Relaxed structures: CuZnCr4S8

One point defect at a time was put into CuZnCr4S8: S-on-Cr antisite; Cu-on-Cr antisite. The perfect cell has 28 atoms. Its lattice was held, and the atoms relaxed.

CuZnCr4S8 (I-4m2), spin-polarized, relaxed in PBEsol:
{"group": "I-4m2", "cell": {"a": 6.913, "c": 9.778}, "sites": [["Cr", "8i", 0, 0.2545, 0.3727], ["Cu", "2a", 0, 0, 0], ["S", "8i", 0, 0.2295, 0.6146], ["S", "8i", 0, 0.2649, 0.1326], ["Zn", "2d", 0, 0.5, 0.75]]}

A neutral S-on-Cr antisite in CuZnCr4S8 (I-4m2), 28-atom cell, spin-polarized, relaxed in PBEsol:
28
Lattice="0 4.8884 -4.8886 0 4.8884 4.8886 9.7783 0 0" pbc="T T T"
S 3.745 3.775 -3.775
S 6.141 3.631 -3.631
S 8.485 3.585 -3.585
Zn 2.43 2.427 -2.428
Zn 7.373 7.319 -2.429
S 8.476 1.299 -1.3
S 6.193 3.584 -1.291
S 3.584 6.198 -1.309
Cr 6.129 1.231 -1.231
Cr 8.548 3.643 -1.239
Cr 1.244 6.134 -1.246
S 3.767 1.126 -1.126
S 1.12 3.768 -1.127
S 8.661 6.005 -1.116
Cu 4.878 4.906 -0.017
S 5.999 1.146 1.114
S 8.648 3.769 1.119
S 1.12 6.015 1.12
Cr 3.643 1.234 1.234
Cr 1.246 3.647 1.241
Cr 8.548 6.127 1.245
S 1.3 1.294 1.293
S 3.604 3.587 1.301
S 6.193 6.18 1.305
S 1.301 3.594 3.594
Cr 3.643 3.655 3.655
S 5.999 3.775 3.743
Cu 9.768 4.89 4.886

A neutral Cu-on-Cr antisite in CuZnCr4S8 (I-4m2), 28-atom cell, spin-polarized, relaxed in PBEsol:
28
Lattice="0 4.8884 -4.8886 0 4.8884 4.8886 9.7783 0 0" pbc="T T T"
S 3.737 3.767 -3.767
Cu 6.158 3.621 -3.621
S 8.556 3.578 -3.578
Cr 3.658 6.099 -3.64
Zn 2.424 2.449 -2.449
S 8.476 1.31 -1.31
Cr 8.521 3.668 -1.273
Cr 1.242 6.145 -1.256
S 3.597 6.178 -1.289
Cr 6.125 1.242 -1.242
S 6.21 3.564 -1.237
Cr 3.658 8.528 -1.211
S 3.764 1.125 -1.125
S 1.117 3.778 -1.114
S 8.641 6.034 -1.145
Cu 9.765 0.008 -0.008
Cu 4.898 4.875 0.013
S 5.997 1.127 1.108
S 8.669 3.784 1.105
S 1.117 6.003 1.111
Cr 1.242 3.642 1.247
Cr 8.521 6.162 1.22
S 1.299 1.298 1.286
S 3.586 3.575 1.314
S 6.21 6.125 1.325
Zn 7.3 2.48 2.409
S 1.299 3.602 3.591
S 5.997 3.781 3.762
